Relaxed crystal structures

TlV(SO4)2 (C2/m), relaxed in r2SCAN+U:
{"group": "C2/m", "cell": {"a": 8.266, "b": 5.176, "c": 8.195, "beta": 94.8}, "sites": [["Tl", "2a", 0, 0, 0], ["V", "2c", 0, 0, 0.5], ["S", "4i", 0.3726, 0, 0.6923], ["O", "4i", 0.2415, 0, 0.56], ["O", "4i", 0.3182, 0, 0.8558], ["O", "8j", 0.022, 0.2679, 0.3275]]}

VO (C2/m), relaxed in r2SCAN+U:
{"group": "C2/m", "cell": {"a": 9.265, "b": 4.126, "c": 5.923, "beta": 110.03}, "sites": [["V", "2c", 0, 0, 0.5], ["V", "4i", 0.3374, 0, 0.1685], ["V", "4i", 0.3525, 0, 0.6665], ["O", "2b", 0, 0.5, 0], ["O", "4i", 0.1833, 0, 0.8206], ["O", "4i", 0.1726, 0, 0.3454]]}
